Relaxed structures: Fm-3m Cu(100) on Pca21 ZrO2(110)

6 cells of Cu(100) on 1 of ZrO2(110), with [011] along [001]; the film is strained by +0.7% and −3.5% in the plane and +1.8% along its normal. The learned potential PET-MAD placed the film on the substrate, for up to three pairs of terminations. DFT then relaxed up to 6 Å on each side of the interface, with the rest of the substrate held and the rest of the film rigid, and the same atoms of each slab alone.

The interface (Cu42O40Zr20), relaxed in r2SCAN+rVV10:
102
Lattice="5.0854 0 0 0 7.3101 0 0 0 43.2" pbc="T T F"
O 1.215 3.359 6.84
O 3.441 0.464 6.872
O 3.852 3.262 7.047
Zr 5.019 1.582 7.321
Zr 0.037 4.946 7.288
O 0.856 6.869 7.381
O 3.312 5.369 8.201
Zr 2.553 3.383 8.624
Zr 2.57 7.21 8.637
O 1.28 1.692 8.949
O 3.845 1.618 9.069
O 0.772 4.556 9.061
O 1.264 6.861 10.442
O 3.262 3.972 10.491
O 3.811 6.755 10.605
Zr 0.03 1.262 10.756
Zr 5.068 5.088 10.9
O 0.712 3.098 11.356
O 3.252 1.59 11.808
Zr 2.551 6.93 12.32
Zr 2.551 3.395 12.445
O 1.272 5.247 12.571
O 0.709 0.697 12.666
O 3.814 5.114 12.699
O 3.252 0.184 14.149
O 1.272 3.077 14.116
O 3.814 2.944 14.244
Zr 0.008 4.796 14.371
Zr 0.008 1.261 14.496
O 0.709 6.601 15.008
O 3.252 5.098 15.46
Zr 2.551 3.129 15.972
Zr 2.551 6.904 16.097
O 1.272 1.446 16.223
O 0.709 4.205 16.318
O 3.814 1.312 16.351
O 3.252 3.693 17.801
O 1.272 6.585 17.768
O 3.814 6.452 17.896
Zr 0.008 0.994 18.023
Zr 0.008 4.769 18.148
O 0.709 2.799 18.66
O 3.249 1.291 19.104
Zr 2.54 6.626 19.597
Zr 2.562 3.114 19.722
O 1.27 4.953 19.874
O 0.713 0.403 19.983
O 3.814 4.83 20.014
O 1.286 2.776 21.396
O 3.287 7.158 21.435
O 3.821 2.665 21.494
Zr 0.006 4.486 21.743
Zr 5.078 0.987 21.823
O 0.726 6.309 22.33
O 3.31 4.802 22.884
Zr 2.511 2.83 23.177
Zr 2.513 6.688 23.284
O 1.267 1.145 23.456
O 3.744 1.066 23.601
O 0.771 3.857 23.594
Cu 1.089 1.196 25.534
Cu 0.883 3.706 25.548
Cu 3.657 1.224 25.584
Cu 3.457 3.691 25.768
Cu 0.992 6.099 25.791
Cu 3.52 6.079 25.841
Cu 2.232 2.432 27.399
Cu 4.826 2.437 27.412
Cu 4.835 0.048 27.47
Cu 2.276 0.052 27.463
Cu 2.211 4.857 27.514
Cu 4.803 4.858 27.511
Cu 1 1.234 29.289
Cu 3.537 1.239 29.268
Cu 0.98 3.649 29.288
Cu 3.519 3.655 29.276
Cu 0.988 6.111 29.286
Cu 3.528 6.103 29.266
Cu 2.259 0.01 31.089
Cu 4.802 0.01 31.089
Cu 2.259 2.446 31.089
Cu 4.802 2.446 31.089
Cu 2.259 4.883 31.089
Cu 4.802 4.883 31.089
Cu 0.988 1.229 32.876
Cu 3.531 1.229 32.876
Cu 0.988 3.666 32.876
Cu 3.531 3.666 32.876
Cu 0.988 6.102 32.876
Cu 3.531 6.102 32.876
Cu 2.259 0.008 34.681
Cu 4.801 0.008 34.681
Cu 2.259 2.445 34.681
Cu 4.801 2.445 34.681
Cu 2.259 4.882 34.681
Cu 4.801 4.882 34.681
Cu 0.988 1.227 36.432
Cu 3.531 1.227 36.432
Cu 0.988 3.663 36.432
Cu 3.531 3.663 36.432
Cu 0.988 6.1 36.432
Cu 3.531 6.1 36.432

The strained slab of Fm-3m Cu(100) alone (Cu42), relaxed in r2SCAN+rVV10:
42
Lattice="5.0854 0 0 0 7.3101 0 0 0 24" pbc="T T F"
Cu 1.006 1.212 6.659
Cu 3.549 1.212 6.659
Cu 1.006 3.648 6.659
Cu 3.549 3.648 6.659
Cu 1.006 6.085 6.659
Cu 3.549 6.085 6.659
Cu 2.276 2.43 8.409
Cu 4.819 2.43 8.409
Cu 2.276 4.867 8.409
Cu 4.819 4.867 8.409
Cu 2.276 7.304 8.409
Cu 4.819 7.304 8.409
Cu 1.004 1.212 10.212
Cu 3.547 1.212 10.212
Cu 1.004 3.649 10.212
Cu 3.547 3.649 10.212
Cu 1.004 6.086 10.212
Cu 3.547 6.086 10.212
Cu 2.276 2.43 11.998
Cu 4.818 2.43 11.998
Cu 2.276 4.867 11.998
Cu 4.818 4.867 11.998
Cu 2.276 7.304 11.998
Cu 4.818 7.304 11.998
Cu 1.005 1.213 13.785
Cu 3.547 1.213 13.785
Cu 1.005 3.649 13.785
Cu 3.547 3.649 13.785
Cu 1.005 6.086 13.785
Cu 3.547 6.086 13.785
Cu 2.275 2.429 15.59
Cu 4.818 2.429 15.59
Cu 2.275 4.866 15.59
Cu 4.818 4.866 15.59
Cu 2.275 7.302 15.59
Cu 4.818 7.302 15.59
Cu 1.005 1.211 17.341
Cu 3.547 1.211 17.341
Cu 1.005 3.647 17.341
Cu 3.547 3.647 17.341
Cu 1.005 6.084 17.341
Cu 3.547 6.084 17.341

The interface (Cu42O40Zr20), relaxed in r2SCAN+rVV10:
102
Lattice="5.0854 0 0 0 7.3101 0 0 0 43.2" pbc="T T F"
O 2.822 5.507 6.529
Zr 2.353 3.627 7.295
O 3.853 1.583 7.399
O 1.371 1.667 7.417
Zr 2.623 7.285 7.46
O 0.573 4.38 7.559
O 1.244 6.842 8.916
Zr 0.017 1.344 9.034
O 3.165 4.057 8.999
O 3.82 6.774 9.092
Zr 0.008 5.056 9.354
O 0.665 3.089 9.878
O 3.212 1.618 10.243
Zr 2.52 6.98 10.831
Zr 2.534 3.383 10.96
O 0.701 0.701 11.138
O 1.275 5.254 11.068
O 3.812 5.104 11.184
O 3.252 0.184 12.633
O 1.272 3.077 12.6
O 3.814 2.944 12.728
Zr 0.008 4.796 12.854
Zr 0.008 1.261 12.979
O 0.709 6.601 13.491
O 3.252 5.098 13.943
Zr 2.551 3.129 14.455
Zr 2.551 6.904 14.58
O 1.272 1.446 14.707
O 3.814 1.312 14.835
O 0.709 4.205 14.802
O 3.252 3.693 16.285
O 1.272 6.585 16.252
O 3.814 6.452 16.38
Zr 0.008 0.994 16.506
Zr 0.008 4.769 16.631
O 0.709 2.799 17.143
O 3.252 1.297 17.595
Zr 2.551 6.637 18.108
Zr 2.551 3.102 18.233
O 1.272 4.954 18.359
O 0.709 0.403 18.454
O 3.814 4.821 18.487
O 1.277 2.778 19.884
O 3.249 7.181 19.948
O 3.811 2.667 20.05
Zr 0.016 4.493 20.125
Zr 5.072 0.956 20.259
O 0.711 6.297 20.778
O 3.358 4.823 21.371
Zr 2.545 2.855 21.819
O 1.249 1.149 21.993
O 0.749 3.9 22.038
Zr 2.505 6.601 21.962
O 3.767 1.047 22.158
O 1.142 6.277 23.533
O 3.163 3.447 23.642
Zr 5.079 0.644 23.689
Zr 4.882 4.503 23.689
O 3.716 6.297 23.727
O 0.503 2.514 24.399
Cu 3.196 3.709 25.929
Cu 3.495 6.205 25.857
Cu 0.964 6.157 25.956
Cu 3.363 1.288 26.148
Cu 0.725 3.717 26.089
Cu 0.849 1.294 26.16
Cu 4.597 4.952 27.738
Cu 2.131 0.038 27.813
Cu 4.668 0.042 27.803
Cu 2.104 4.945 27.766
Cu 2.083 2.527 27.864
Cu 4.584 2.524 27.872
Cu 0.819 1.282 29.622
Cu 3.36 1.281 29.643
Cu 0.801 3.74 29.621
Cu 3.35 3.736 29.646
Cu 0.825 6.153 29.62
Cu 3.375 6.157 29.613
Cu 2.088 0.07 31.441
Cu 4.631 0.07 31.441
Cu 2.088 2.507 31.441
Cu 4.631 2.507 31.441
Cu 2.088 4.944 31.441
Cu 4.631 4.944 31.441
Cu 0.817 1.289 33.227
Cu 3.36 1.289 33.227
Cu 0.817 3.726 33.227
Cu 3.36 3.726 33.227
Cu 0.817 6.163 33.227
Cu 3.36 6.163 33.227
Cu 2.088 0.069 35.033
Cu 4.63 0.069 35.033
Cu 2.088 2.506 35.033
Cu 4.63 2.506 35.033
Cu 2.088 4.942 35.033
Cu 4.63 4.942 35.033
Cu 0.817 1.287 36.784
Cu 3.36 1.287 36.784
Cu 0.817 3.724 36.784
Cu 3.36 3.724 36.784
Cu 0.817 6.161 36.784
Cu 3.36 6.161 36.784
